Relaxed structures from a DFT study of these cases:
- Al on Ga's site with added H near the interface of amorphous SiO2 on amorphous InGaZnO4
- Al on Ga's site near the interface of amorphous SiO2 on amorphous InGaZnO4

They can include metastable forms and reference structures, such as a clean host or a free molecule. Learned potentials proposed many of the starting structures, and made any amorphous part.

A periodic cell (AlGa19HIn20O150Si35Zn20, net moment 1 μB), relaxed in r2SCAN:
246
Lattice="11 0 0 0 11 0 0 0 26.3236" pbc="T T T"
Si 9.323 10.081 0.111
O 4.755 10.298 0.055
O 7.631 9.985 0.165
O 6.738 1.905 0.418
O 9.783 0.547 0.457
O 1.544 7.484 0.51
Zn 8.848 2.138 0.636
O 4.645 3.748 0.591
Zn 0.471 5.782 0.584
Ga 6.283 0.168 0.719
O 2.152 2.518 0.726
O 2.099 10.445 0.8
In 5.41 5.804 0.944
O 9.57 6.006 1.02
O 6.676 7.457 1.152
O 9.998 9.024 1.17
In 8.657 7.549 1.946
Ga 0.892 8.723 1.905
Zn 2.996 3.895 1.975
In 1.872 1.017 2.184
O 9.043 3.253 2.188
O 1.073 4.754 2.206
O 6.036 10.812 2.477
O 4.281 5.427 2.681
Zn 4.586 9.405 2.652
O 2.657 8.47 2.827
Ga 10.685 3.644 2.867
O 10.924 7.49 3.104
O 0.7 10.268 3.134
O 5.995 2.886 3.164
O 0.458 2.053 3.346
O 3.486 10.944 3.309
O 3.139 2.547 3.424
Zn 7.847 2.523 3.48
Zn 3.639 7.017 3.728
O 8.159 8.569 3.696
Ga 5.545 4.549 3.788
Zn 7.385 10.31 3.832
O 7.006 5.677 3.901
Zn 0.797 5.932 3.908
In 5.003 1.245 3.978
Ga 2.223 9.863 4.141
O 8.545 0.845 4.208
O 5.102 8.26 4.197
O 10.349 4.568 4.5
In 10.624 0.621 4.641
Zn 6.809 7.452 4.832
In 9.96 8.206 4.826
O 2.405 6.178 4.962
Ga 2.503 2.233 5.137
O 6.146 10.934 5.247
O 1.727 0.571 5.388
In 8.392 4.985 5.364
O 4.753 4.615 5.453
O 7.284 3.191 5.584
O 2.631 9.04 5.702
O 10.543 9.879 5.811
O 4.202 1.917 5.901
O 8.595 6.995 5.904
Zn 4.996 9.382 5.894
O 0.211 7.034 6.148
O 1.82 3.589 6.228
In 7.904 1.231 6.31
O 10.097 1.865 6.303
Zn 10.835 3.667 6.309
Ga 3.123 4.964 6.272
Ga 1.933 7.54 6.514
Ga 5.613 3.514 6.72
O 6.156 7.965 6.819
In 1.934 10.502 7.246
O 9.423 4.792 7.3
O 3.172 6.435 7.423
O 6.097 1.811 7.538
Ga 9.995 6.648 7.52
O 4.217 10.15 7.543
O 8.055 10.507 7.518
Ga 4.45 0.976 7.613
O 6.505 4.939 7.673
Zn 9.944 9.881 7.664
Ga 7.465 8.76 7.846
O 3.958 3.93 7.91
Zn 5.272 6.591 7.951
O 2.713 1.268 8.242
O 1.633 8.607 8.205
Zn 10.359 1.681 8.327
O 9.189 8.139 8.327
O 8.472 2.232 8.405
Ga 2.403 3.046 8.521
Ga 7.934 4.051 8.536
O 0.279 10.983 8.499
O 0.561 3.247 8.773
O 0.373 6.146 8.79
Ga 6.821 1.375 9.253
In 2.287 6.948 9.425
O 4.413 7.573 9.487
O 6.798 8.969 9.567
O 5.026 0.698 9.652
Ga 10.76 4.668 9.669
In 4.752 9.598 9.67
O 6.593 3.216 9.85
Zn 4.882 4.191 9.918
O 8.912 4.833 9.93
Zn 0.952 9.614 9.977
O 3.162 3.071 10.307
O 7.672 0.594 10.699
O 3.429 5.619 10.698
O 6.226 5.797 10.801
In 8.371 9.543 10.772
O 2.876 10.094 10.754
In 3.185 1.115 10.948
O 10.336 10.206 10.913
O 1.406 7.98 11.124
Ga 7.966 5.708 11.323
Ga 4.798 6.801 11.283
O 9.803 2.381 11.408
O 0.444 4.928 11.374
In 7.762 2.567 11.518
Zn 2.293 4.279 11.559
O 8.97 7.194 11.713
Ga 10.635 0.798 11.816
O 1.318 1.516 11.974
O 4.814 8.517 12.071
In 0.134 6.893 12.375
O 5.955 2.499 12.535
Zn 10.273 3.864 12.618
O 8.076 4.364 12.634
In 2.715 8.914 12.728
O 7.521 9.436 12.689
O 3.677 1.244 13.042
O 4.462 5.946 13.228
O 9.943 0.054 13.445
O 2.448 4.201 13.497
O 2.079 6.896 13.5
Zn 8.507 7.962 13.503
Al 5.776 9.22 13.47
O 5.935 0.04 13.591
Zn 7.934 0.148 13.586
Si 5.187 1.491 13.582
O 10.305 5.515 13.744
O 10.378 8.39 13.728
O 1.383 10.129 13.777
In 1.909 2.077 13.947
H 5.229 5.826 13.869
Si 2.999 5.658 14.004
O 8.244 1.976 14.238
O 10.859 2.728 14.156
Si 10.851 9.872 14.172
In 6.815 3.616 14.319
O 6.667 7.985 14.499
O 4.172 9.246 14.468
O 5.304 2.324 14.943
O 6.244 5.443 14.971
Si 9.566 2.482 15.071
Si 9.742 5.441 15.232
O 8.595 6.591 15.431
O 8.992 3.99 15.515
Si 6.958 6.764 15.527
O 3.318 5.664 15.588
O 10.407 10.021 15.74
O 2.159 2.033 15.926
Si 4.13 9.702 16.038
O 10.972 5.596 16.234
O 9.873 1.546 16.338
O 5.459 10.591 16.292
O 2.819 10.533 16.468
O 7.971 10.796 16.567
Si 9.577 10.989 16.725
O 6.549 7.099 17.038
O 4.264 8.437 17.027
Si 2.517 1.015 17.093
O 4.487 3.797 17.073
Si 3.524 5.083 17.088
Si 6.559 0.203 17.282
O 6.376 1.81 17.438
O 2.04 4.798 17.694
Si 0.552 5.438 17.717
Si 5.003 2.543 17.945
Si 5.2 7.445 17.88
O 3.825 1.445 17.971
O 4.291 6.129 18.068
O 1.317 0.943 18.177
O 10.021 10.698 18.241
O 0.598 6.947 18.306
O 10.539 4.513 18.571
O 6.464 10.559 18.764
Si 0.015 0.683 19.069
O 10.127 2.012 19.334
O 5.753 8.077 19.272
O 5.366 3.083 19.433
O 2.614 8.09 19.623
Si 1.168 7.367 19.746
Si 10.34 3.522 19.832
Si 5.869 9.587 19.901
O 4.343 9.933 20.341
O 3.133 4.013 20.436
O 0.437 0.027 20.471
O 0.181 8.398 20.505
O 1.341 6.017 20.605
O 0.667 3.499 20.738
Si 4.71 3.829 20.691
O 9.088 4.033 20.737
O 5.303 5.325 20.895
Si 3.353 8.787 20.895
Si 1.791 4.564 21.122
O 6.726 9.72 21.255
Si 0.653 9.706 21.357
O 4.092 7.619 21.748
O 2.208 9.506 21.777
O 4.939 2.971 22.038
Si 5.058 6.373 22.102
Si 8.807 3.926 22.328
O 6.519 6.939 22.438
O 7.511 3.015 22.592
O 1.959 4.705 22.71
O 10.827 9.839 22.712
Si 6.747 10.326 22.78
O 6.059 0.791 22.853
O 8.936 8.023 22.854
Si 6.078 2.387 23.02
O 10.148 3.376 23.034
O 8.562 5.388 23.04
O 8.326 10.584 23.091
Si 7.891 6.867 23.247
O 4.413 5.541 23.362
Si 9.443 9.471 23.416
O 6.088 9.33 23.842
Si 2.951 5.055 23.92
O 5.725 2.819 24.541
Si 10.578 3.418 24.602
O 2.385 6.35 24.723
O 0.754 2.334 24.817
O 2.986 3.695 24.808
O 7.62 6.923 24.851
O 9.714 9.437 24.997
O 3.007 0.925 25.123
O 2.837 9.085 25.074
O 10.921 4.914 25.175
Si 2.258 2.365 25.436
O 9.15 3.153 25.363
In 8.716 5.25 25.671
Si 2.758 7.579 25.718
In 6.205 8.444 25.659
Si 3.155 10.476 25.894
Si 5.936 3.204 26.1
O 4.309 7.29 26.208
O 6.857 4.554 26.269

A periodic cell (AlGa19HIn20O150Si35Zn20, net moment 1 μB), relaxed in r2SCAN:
246
Lattice="11 0 0 0 11 0 0 0 26.3236" pbc="T T T"
Si 9.311 10.088 0.121
O 4.754 10.315 0.055
O 7.618 9.986 0.18
O 9.761 0.56 0.447
O 6.721 1.907 0.396
O 1.547 7.487 0.521
Zn 8.841 2.16 0.624
O 4.635 3.756 0.573
Zn 0.456 5.789 0.598
Ga 6.278 0.175 0.739
O 2.153 2.519 0.736
O 2.107 10.446 0.822
In 5.402 5.811 0.941
O 9.555 6.029 1.012
O 6.651 7.478 1.161
O 9.994 9.042 1.187
In 8.639 7.566 1.941
Ga 0.916 8.725 1.919
Zn 3.007 3.89 1.988
In 1.907 1.014 2.213
O 9.059 3.245 2.197
O 1.075 4.745 2.206
O 6.064 10.796 2.502
O 4.313 5.411 2.695
Zn 4.634 9.381 2.714
O 2.715 8.46 2.84
Ga 10.703 3.623 2.88
O 10.961 7.486 3.107
O 6.02 2.859 3.176
O 0.74 10.253 3.159
O 3.523 10.936 3.345
O 0.47 2.03 3.354
O 3.159 2.547 3.454
Zn 7.878 2.501 3.498
O 8.17 8.548 3.714
Ga 5.58 4.528 3.798
Zn 3.678 7 3.754
O 7.043 5.646 3.932
Zn 0.818 5.92 3.912
Zn 7.424 10.297 3.863
In 5.051 1.219 4.018
O 8.573 0.833 4.241
Ga 2.26 9.839 4.16
O 5.147 8.229 4.272
O 10.389 4.537 4.525
In 10.652 0.614 4.674
In 9.975 8.186 4.826
Zn 6.848 7.411 4.897
O 2.434 6.144 4.953
Ga 2.566 2.217 5.177
O 6.193 10.905 5.296
O 1.757 0.573 5.422
In 8.426 4.943 5.401
O 4.8 4.592 5.471
O 7.315 3.153 5.596
O 2.655 9.017 5.723
O 10.547 9.861 5.814
O 4.265 1.893 5.937
O 8.617 6.957 5.907
Zn 5.057 9.329 5.967
O 0.212 7.006 6.138
O 10.11 1.867 6.331
O 1.895 3.558 6.316
Zn 10.886 3.659 6.338
Ga 3.184 4.985 6.287
In 7.922 1.214 6.36
Ga 1.919 7.525 6.526
Ga 5.676 3.509 6.748
O 6.229 7.952 6.954
O 9.47 4.761 7.336
In 2.011 10.496 7.266
O 3.049 6.385 7.46
Ga 10.006 6.63 7.529
O 6.173 1.839 7.634
O 4.263 10.162 7.567
O 8.135 10.533 7.588
Ga 4.54 0.986 7.667
O 6.625 4.896 7.697
Zn 10.017 9.856 7.687
O 4.045 3.908 7.927
Ga 7.527 8.819 7.927
O 1.617 8.616 8.204
O 2.783 1.262 8.288
Zn 10.394 1.665 8.335
Zn 5.673 6.579 8.315
O 9.227 8.128 8.333
Ga 2.418 3.057 8.439
O 8.523 2.188 8.522
O 0.344 10.997 8.496
Ga 7.999 4.003 8.628
O 0.582 3.243 8.765
O 0.366 6.169 8.824
Ga 6.902 1.399 9.438
In 2.308 6.934 9.408
O 4.381 7.623 9.478
O 6.828 9.027 9.648
O 5.094 0.701 9.696
Ga 10.799 4.662 9.671
In 4.767 9.62 9.681
Zn 4.883 4.091 9.843
Zn 0.913 9.592 9.942
O 6.66 3.252 9.963
O 8.965 4.868 9.983
O 3.144 3.066 10.263
O 6.311 6.075 10.431
O 3.528 5.584 10.657
O 2.868 10.087 10.729
O 10.264 10.209 10.819
In 3.103 1.115 10.851
O 7.699 0.619 10.978
In 8.33 9.481 10.977
O 1.415 8.001 11.102
Ga 7.933 5.804 11.249
Ga 4.823 6.805 11.233
O 0.59 4.933 11.337
O 9.755 2.505 11.412
Zn 2.446 4.26 11.597
Ga 10.477 0.829 11.686
O 8.98 7.277 11.673
In 7.732 2.676 11.816
O 1.205 1.469 11.884
O 4.809 8.495 12.087
In 0.224 6.854 12.338
O 5.683 2.479 12.368
Zn 10.695 3.749 12.601
O 7.562 4.64 12.646
In 2.699 8.989 12.683
O 3.565 1.025 12.964
O 7.5 9.262 13.027
O 4.669 5.846 13.238
O 9.866 10.995 13.331
O 2.225 6.948 13.424
O 5.882 0.028 13.522
Si 5.053 1.441 13.486
O 2.541 4.251 13.493
Al 5.7 9.198 13.504
Zn 7.861 0.175 13.585
O 10.265 5.469 13.619
Zn 8.647 7.815 13.554
O 10.516 8.371 13.694
O 1.348 10.274 13.814
In 1.747 1.559 13.949
In 5.908 4.064 13.929
Si 3.131 5.693 13.944
H 5.468 6.8 13.916
O 8.172 2.055 14.004
O 10.841 2.606 14.137
Si 10.798 9.898 14.132
O 6.161 7.477 14.385
O 4.101 9.259 14.477
O 5.073 2.354 14.795
Si 9.432 2.513 14.947
Si 9.71 5.436 15.126
O 8.514 6.634 15.198
O 9.061 4.011 15.48
O 3.416 5.763 15.541
O 6.356 5.114 15.595
Si 6.894 6.581 15.617
O 10.295 10.033 15.678
O 2.081 1.919 15.885
Si 4.053 9.681 16.06
O 9.678 1.549 16.218
O 10.878 5.778 16.165
O 5.369 10.597 16.257
O 2.727 10.463 16.516
O 7.857 10.761 16.511
Si 9.457 0.011 16.66
O 4.295 3.746 17.04
Si 3.529 5.149 17.037
O 6.64 7.327 17.011
O 4.242 8.425 17.045
Si 2.445 0.97 17.108
Si 6.47 0.214 17.249
O 6.271 1.815 17.373
O 2.009 4.998 17.6
Si 0.487 5.549 17.639
Si 4.908 2.544 17.908
Si 5.251 7.481 17.873
O 3.757 1.409 17.969
O 4.427 6.103 18.009
O 1.244 0.933 18.188
O 9.918 10.749 18.176
O 0.482 7.024 18.307
O 10.535 4.548 18.486
O 6.4 10.58 18.737
Si 10.909 0.708 19.039
O 10.059 2.065 19.275
O 5.753 8.094 19.289
O 5.301 3.112 19.38
O 2.55 8.095 19.606
Si 1.094 7.392 19.743
Si 10.318 3.573 19.762
Si 5.835 9.617 19.897
O 4.299 9.942 20.309
O 3.105 4.064 20.424
O 0.286 0.043 20.452
O 0.119 8.417 20.522
O 1.272 6.034 20.585
O 0.646 3.512 20.671
Si 4.684 3.864 20.655
O 9.094 4.102 20.701
O 5.283 5.359 20.863
Si 3.296 8.808 20.866
Si 1.748 4.587 21.099
O 6.687 9.775 21.25
Si 0.586 9.741 21.346
O 4.037 7.643 21.726
O 2.156 9.566 21.724
O 4.941 3.001 21.997
Si 5.013 6.399 22.076
Si 8.804 3.964 22.291
O 6.469 6.968 22.436
O 7.514 3.035 22.538
O 1.905 4.715 22.694
O 10.8 9.858 22.728
Si 6.722 10.363 22.784
O 6.042 0.83 22.862
O 8.891 8.049 22.851
Si 6.078 2.43 22.992
O 10.14 3.419 23.014
O 8.529 5.416 23.014
O 8.303 10.609 23.097
Si 7.848 6.888 23.236
O 4.362 5.551 23.32
Si 9.412 9.489 23.424
O 6.066 9.36 23.842
Si 2.909 5.064 23.9
O 5.741 2.886 24.512
Si 10.559 3.44 24.588
O 2.359 6.363 24.712
O 0.731 2.354 24.825
O 2.956 3.705 24.794
O 7.58 6.93 24.842
O 9.684 9.435 25.005
O 2.985 0.932 25.13
O 2.829 9.095 25.083
O 10.901 4.933 25.175
O 9.128 3.171 25.342
Si 2.238 2.376 25.442
In 8.702 5.272 25.66
Si 2.748 7.583 25.713
In 6.183 8.465 25.658
Si 3.151 10.485 25.904
Si 5.933 3.219 26.087
O 4.303 7.284 26.188
O 6.861 4.56 26.296

A periodic cell (AlGa19HIn20O150Si35Zn20, charge +1), relaxed in r2SCAN:
246
Lattice="11 0 0 0 11 0 0 0 26.3236" pbc="T T T"
O 6.875 4.557 0.015
Si 9.319 10.095 0.117
O 4.745 10.301 0.058
O 7.627 9.976 0.181
O 6.715 1.904 0.417
O 9.765 0.562 0.476
O 1.544 7.492 0.515
Zn 8.839 2.161 0.6
O 4.633 3.768 0.575
Zn 0.448 5.799 0.566
Ga 6.278 0.164 0.717
O 2.153 2.51 0.713
O 2.1 10.425 0.805
In 5.393 5.814 0.926
O 9.542 6.039 0.985
O 6.609 7.501 1.169
O 9.998 9.046 1.187
In 8.608 7.584 1.87
Ga 0.924 8.735 1.884
Zn 3.009 3.879 1.952
In 1.904 1.01 2.178
O 9.057 3.262 2.169
O 1.08 4.75 2.18
O 6.055 10.781 2.482
O 4.308 5.421 2.691
Zn 4.623 9.371 2.68
Ga 10.701 3.637 2.843
O 2.738 8.457 2.832
O 0.004 7.484 3.087
O 0.743 10.254 3.126
O 6.001 2.858 3.159
O 0.469 2.044 3.314
O 3.518 10.93 3.324
O 3.152 2.539 3.421
Zn 7.864 2.522 3.448
O 8.166 8.539 3.665
Ga 5.557 4.521 3.787
Zn 3.677 6.996 3.758
Zn 7.435 10.296 3.815
O 7.023 5.636 3.919
Zn 0.852 5.913 3.871
In 5.044 1.207 3.982
Ga 2.255 9.842 4.138
O 8.559 0.85 4.187
O 5.147 8.23 4.278
O 10.383 4.555 4.489
In 10.64 0.626 4.604
Zn 6.849 7.409 4.849
In 9.975 8.165 4.764
O 2.434 6.144 4.972
Ga 2.55 2.208 5.141
O 6.212 10.903 5.26
O 1.732 0.561 5.378
In 8.425 4.955 5.37
O 7.321 3.168 5.547
O 4.775 4.58 5.462
O 2.594 9.017 5.714
O 10.459 9.877 5.723
O 4.249 1.869 5.886
O 8.601 6.974 5.87
Zn 5.101 9.331 5.945
O 0.205 7.043 6.127
In 7.92 1.224 6.3
O 10.109 1.86 6.285
O 1.87 3.552 6.258
Zn 10.88 3.654 6.284
Ga 3.17 4.954 6.317
Ga 1.931 7.492 6.498
Ga 5.682 3.507 6.705
O 6.217 7.937 6.992
In 1.971 10.485 7.228
O 9.48 4.779 7.29
O 3.063 6.389 7.471
Ga 10.011 6.639 7.501
O 4.268 10.139 7.518
Ga 4.519 0.98 7.616
O 6.163 1.842 7.55
Zn 9.941 9.914 7.565
O 8.064 10.551 7.575
O 6.617 4.892 7.652
O 4.001 3.852 7.911
Ga 7.533 8.807 7.923
O 2.748 1.211 8.193
O 1.631 8.628 8.232
Zn 10.385 1.676 8.308
O 9.255 8.158 8.294
O 8.521 2.218 8.436
Zn 5.7 6.568 8.36
O 0.283 10.972 8.438
Ga 2.408 2.973 8.484
Ga 7.989 4.019 8.593
O 0.586 3.239 8.765
O 0.369 6.186 8.796
Ga 6.899 1.413 9.33
In 2.308 6.943 9.422
O 5.081 0.721 9.585
Ga 10.802 4.677 9.644
O 4.38 7.614 9.598
O 6.844 8.989 9.645
In 4.82 9.622 9.578
Zn 4.856 3.953 9.811
Zn 0.627 9.418 9.809
O 6.66 3.241 9.907
O 8.971 4.888 9.925
O 3.157 2.932 10.279
O 6.329 6.018 10.365
O 3.468 5.464 10.539
O 7.669 0.648 10.835
O 10.263 10.264 10.845
In 8.316 9.585 10.964
In 3.254 1.039 11.064
O 1.395 8.059 11.086
O 3.367 10.001 11.095
Ga 7.959 5.822 11.214
Ga 4.803 6.581 11.207
O 0.554 4.963 11.318
O 9.785 2.479 11.408
Zn 2.363 4.181 11.53
O 8.945 7.303 11.691
Ga 10.588 0.849 11.774
In 7.736 2.615 11.775
O 1.312 1.464 11.942
In 0.171 6.904 12.342
O 5.718 2.471 12.361
O 4.97 8.055 12.483
Zn 10.55 3.834 12.591
O 7.644 4.609 12.567
In 2.705 8.939 12.823
O 7.543 9.441 12.901
O 4.572 5.61 13.088
O 3.62 1.159 13.159
H 4.941 7.369 13.197
O 9.939 0.04 13.38
O 2.238 6.843 13.365
O 2.408 4.125 13.46
Si 5.145 1.536 13.591
O 10.252 5.506 13.629
Zn 8.541 7.893 13.605
O 5.941 0.107 13.662
Zn 7.947 0.208 13.737
O 10.448 8.392 13.688
Al 5.854 9.291 13.715
O 1.385 10.189 13.839
In 6.048 4.19 13.933
Si 3.104 5.55 13.901
In 1.849 1.95 14.002
O 8.217 2.099 13.993
O 10.849 2.69 14.125
Si 10.837 9.892 14.159
O 4.145 9.28 14.513
O 6.613 7.959 14.65
O 5.245 2.514 14.843
Si 9.459 2.556 14.962
Si 9.76 5.464 15.17
O 8.648 6.674 15.351
O 9.064 4.044 15.497
O 6.328 5.392 15.502
O 3.396 5.623 15.488
Si 7.011 6.79 15.708
O 10.32 10.029 15.701
O 2.12 1.982 15.972
O 0.018 5.701 16.133
Si 4.082 9.707 16.106
O 9.723 1.562 16.202
O 5.38 10.651 16.277
O 7.884 10.793 16.477
O 2.754 10.486 16.56
Si 9.489 0.027 16.662
Si 3.573 5.111 17.027
O 4.395 3.743 17.07
O 4.324 8.444 17.063
Si 2.474 0.991 17.164
O 6.731 7.307 17.206
Si 6.509 0.21 17.273
O 6.325 1.804 17.448
O 2.069 4.936 17.626
Si 0.564 5.526 17.637
Si 5.283 7.474 17.933
O 3.793 1.421 18.023
Si 4.961 2.541 17.965
O 4.418 6.116 17.984
O 1.264 0.939 18.231
O 9.919 10.782 18.186
O 0.577 7.02 18.269
O 10.559 4.58 18.488
O 6.451 10.512 18.73
Si 10.909 0.735 19.058
O 10.062 2.098 19.272
O 5.346 3.115 19.435
O 5.696 8.077 19.385
O 2.6 8.135 19.605
Si 1.152 7.41 19.716
Si 10.319 3.606 19.76
Si 5.85 9.614 19.928
O 3.106 4.026 20.426
O 4.329 9.993 20.355
O 0.25 0.066 20.476
O 0.155 8.428 20.48
O 1.334 6.056 20.569
O 0.636 3.544 20.68
Si 4.684 3.872 20.681
O 9.092 4.14 20.698
O 5.242 5.386 20.876
Si 3.316 8.851 20.88
Si 1.762 4.598 21.089
Si 0.588 9.748 21.331
O 6.723 9.792 21.267
O 2.158 9.606 21.716
O 4.028 7.684 21.771
O 4.935 3.032 22.04
Si 4.998 6.428 22.087
Si 8.805 3.98 22.283
O 6.465 6.977 22.44
O 7.518 3.05 22.533
O 1.915 4.727 22.686
O 10.805 9.83 22.72
Si 6.735 10.381 22.795
O 6.054 0.847 22.877
O 8.884 8.051 22.874
Si 6.088 2.446 23.002
O 10.142 3.428 23.001
O 8.524 5.418 23.048
O 8.312 10.619 23.133
Si 7.836 6.894 23.245
O 4.365 5.579 23.346
Si 9.421 9.49 23.428
O 6.058 9.383 23.847
Si 2.914 5.06 23.895
O 5.767 2.9 24.529
Si 10.558 3.43 24.571
O 2.343 6.337 24.734
O 0.728 2.343 24.81
O 2.964 3.692 24.78
O 7.558 6.931 24.856
O 9.711 9.444 25.01
O 2.984 0.918 25.119
O 2.828 9.082 25.065
O 10.894 4.919 25.174
O 9.122 3.16 25.321
Si 2.238 2.365 25.416
In 8.698 5.26 25.626
In 6.163 8.463 25.639
Si 2.743 7.574 25.701
Si 3.147 10.471 25.885
Si 5.941 3.222 26.101
O 4.295 7.283 26.184

A periodic cell (AlGa19HIn20O150Si35Zn20, charge +1), relaxed in r2SCAN:
246
Lattice="11 0 0 0 11 0 0 0 26.3236" pbc="T T T"
Si 9.334 10.089 0.109
O 4.753 10.284 0.084
O 7.641 9.977 0.175
O 6.74 1.901 0.424
O 9.784 0.551 0.487
O 1.561 7.476 0.516
Zn 8.85 2.146 0.629
O 4.657 3.753 0.592
Zn 0.473 5.783 0.579
Ga 6.292 0.163 0.717
O 2.167 2.511 0.73
O 2.092 10.424 0.807
In 5.423 5.802 0.926
O 9.568 6.01 1.009
O 6.671 7.465 1.155
O 10.017 9.028 1.161
In 8.66 7.566 1.909
Ga 0.919 8.735 1.883
Zn 3.016 3.889 1.965
In 1.883 1.013 2.18
O 9.063 3.247 2.195
O 1.086 4.751 2.204
O 6.051 10.814 2.481
Zn 4.6 9.409 2.642
O 4.308 5.431 2.678
O 2.69 8.473 2.824
Ga 10.705 3.64 2.867
O 10.958 7.495 3.091
O 0.718 10.267 3.138
O 6.014 2.879 3.17
O 3.499 10.948 3.307
O 0.485 2.056 3.359
O 3.162 2.551 3.426
Zn 7.864 2.514 3.472
Zn 3.665 7.017 3.724
O 8.178 8.569 3.674
Ga 5.56 4.543 3.784
Zn 7.403 10.309 3.827
O 7.02 5.668 3.903
Zn 0.821 5.934 3.892
In 5.017 1.241 3.978
Ga 2.242 9.858 4.136
O 8.561 0.844 4.214
O 5.126 8.264 4.2
O 10.365 4.569 4.497
In 10.643 0.62 4.64
Zn 6.832 7.451 4.82
In 9.98 8.202 4.799
O 2.426 6.177 4.955
Ga 2.521 2.229 5.134
O 6.167 10.933 5.246
O 1.744 0.568 5.394
O 4.77 4.613 5.449
In 8.408 4.981 5.356
O 7.302 3.191 5.585
O 2.647 9.04 5.698
O 10.531 9.876 5.793
O 4.221 1.914 5.902
O 8.614 6.991 5.873
Zn 5.021 9.382 5.895
O 0.228 7.039 6.13
O 1.837 3.59 6.218
In 7.925 1.235 6.311
O 10.117 1.867 6.298
Zn 10.855 3.668 6.302
Ga 3.141 4.963 6.266
Ga 1.95 7.537 6.503
Ga 5.626 3.513 6.718
O 6.182 7.966 6.823
In 1.966 10.5 7.246
O 9.439 4.795 7.284
O 3.19 6.437 7.414
O 6.116 1.814 7.537
Ga 10.015 6.646 7.5
O 4.238 10.148 7.542
O 8.075 10.511 7.515
Ga 4.473 0.973 7.619
O 6.518 4.939 7.67
Zn 9.966 9.878 7.653
O 3.971 3.933 7.901
Ga 7.485 8.768 7.852
Zn 5.29 6.595 7.953
O 2.733 1.269 8.24
O 1.643 8.607 8.191
Zn 10.379 1.683 8.323
O 9.208 8.134 8.299
O 8.492 2.236 8.393
Ga 2.424 3.047 8.517
Ga 7.946 4.052 8.536
O 0.298 10.983 8.481
O 0.583 3.253 8.761
O 0.398 6.142 8.764
Ga 6.843 1.381 9.252
In 2.301 6.957 9.416
O 4.428 7.579 9.479
O 5.045 0.696 9.646
O 6.825 8.972 9.572
Ga 10.775 4.675 9.656
In 4.775 9.598 9.69
O 6.62 3.217 9.849
Zn 4.907 4.189 9.936
O 8.928 4.861 9.905
Zn 0.961 9.621 9.974
O 3.184 3.075 10.3
O 7.686 0.592 10.69
O 3.434 5.623 10.679
O 2.885 10.101 10.74
O 6.228 5.797 10.783
In 8.382 9.543 10.803
In 3.192 1.119 10.945
O 10.342 10.22 10.891
O 1.414 7.987 11.107
Ga 7.972 5.712 11.309
Ga 4.801 6.799 11.286
O 9.812 2.393 11.379
O 0.455 4.939 11.357
In 7.772 2.551 11.539
Zn 2.302 4.283 11.55
O 8.964 7.208 11.701
Ga 10.639 0.811 11.807
O 1.323 1.526 11.954
O 4.823 8.529 12.05
In 0.142 6.902 12.366
O 5.948 2.51 12.518
Zn 10.278 3.875 12.601
O 8.084 4.37 12.615
In 2.721 8.921 12.731
O 7.534 9.435 12.709
O 3.679 1.249 13.03
O 4.466 5.956 13.206
O 9.942 0.06 13.424
O 2.455 4.207 13.482
O 2.087 6.904 13.48
Zn 8.512 7.95 13.519
Al 5.775 9.227 13.468
O 5.938 0.048 13.571
Zn 7.935 0.137 13.638
Si 5.19 1.498 13.569
O 10.313 5.525 13.728
O 10.386 8.4 13.706
H 5.236 5.831 13.848
O 1.383 10.146 13.752
In 1.911 2.08 13.94
Si 3.005 5.664 13.991
O 10.862 2.735 14.131
O 8.251 1.988 14.206
Si 10.854 9.883 14.156
In 6.818 3.622 14.319
O 6.649 7.994 14.499
O 4.165 9.256 14.45
O 5.311 2.327 14.931
O 6.239 5.452 14.939
Si 9.57 2.492 15.051
Si 9.743 5.452 15.216
O 8.587 6.603 15.389
O 8.988 4 15.488
Si 6.946 6.768 15.516
O 3.326 5.667 15.572
O 10.404 10.031 15.721
O 2.159 2.031 15.913
Si 4.128 9.705 16.028
O 10.959 5.609 16.228
O 9.873 1.556 16.314
O 5.458 10.595 16.271
O 2.816 10.532 16.459
O 7.967 10.81 16.528
Si 9.574 -0.001 16.709
O 6.551 7.08 17.032
O 4.276 8.433 17.004
Si 2.513 1.015 17.086
O 4.485 3.797 17.059
Si 3.522 5.083 17.076
Si 6.557 0.206 17.265
O 6.371 1.812 17.426
O 2.034 4.796 17.669
Si 0.549 5.442 17.71
Si 4.999 2.546 17.939
Si 5.201 7.441 17.872
O 3.821 1.447 17.961
O 4.284 6.13 18.057
O 1.306 0.946 18.16
O 10.008 10.71 18.225
O 0.605 6.948 18.303
O 10.537 4.517 18.564
O 6.473 10.551 18.743
Si 0.006 0.69 19.058
O 10.12 2.019 19.326
O 5.755 8.076 19.261
O 5.364 3.088 19.425
O 2.62 8.086 19.62
Si 1.174 7.365 19.744
Si 10.339 3.527 19.827
Si 5.873 9.587 19.887
O 4.347 9.937 20.324
O 3.134 4.013 20.432
O 0.43 0.028 20.456
O 0.185 8.398 20.501
O 1.344 6.017 20.606
O 0.668 3.499 20.731
Si 4.712 3.835 20.683
O 9.094 4.046 20.741
O 5.302 5.333 20.887
Si 3.357 8.794 20.887
Si 1.792 4.562 21.117
O 6.725 9.721 21.247
Si 0.656 9.71 21.346
O 4.1 7.631 21.749
O 2.212 9.517 21.766
O 4.949 2.982 22.034
Si 5.059 6.379 22.095
Si 8.816 3.928 22.33
O 6.523 6.937 22.44
O 7.522 3.017 22.597
O 1.96 4.694 22.709
O 10.831 9.845 22.703
O 6.061 0.796 22.848
Si 6.747 10.331 22.77
O 8.941 8.024 22.864
Si 6.086 2.391 23.013
O 10.16 3.379 23.035
O 8.568 5.386 23.064
O 8.325 10.584 23.086
Si 7.894 6.869 23.248
O 4.415 5.544 23.357
Si 9.449 9.479 23.408
O 6.084 9.343 23.842
Si 2.958 5.044 23.913
O 5.734 2.821 24.54
Si 10.587 3.412 24.601
O 2.39 6.331 24.732
O 0.76 2.326 24.828
O 2.995 3.683 24.807
O 7.617 6.928 24.855
O 9.723 9.46 24.992
O 3.013 0.912 25.139
O 2.845 9.074 25.078
O 10.928 4.907 25.183
Si 2.266 2.357 25.436
O 9.156 3.151 25.36
In 8.725 5.25 25.647
In 6.209 8.444 25.645
Si 2.768 7.565 25.713
Si 3.157 10.461 25.901
Si 5.946 3.202 26.096
O 4.322 7.282 26.203
O 6.874 4.548 26.278
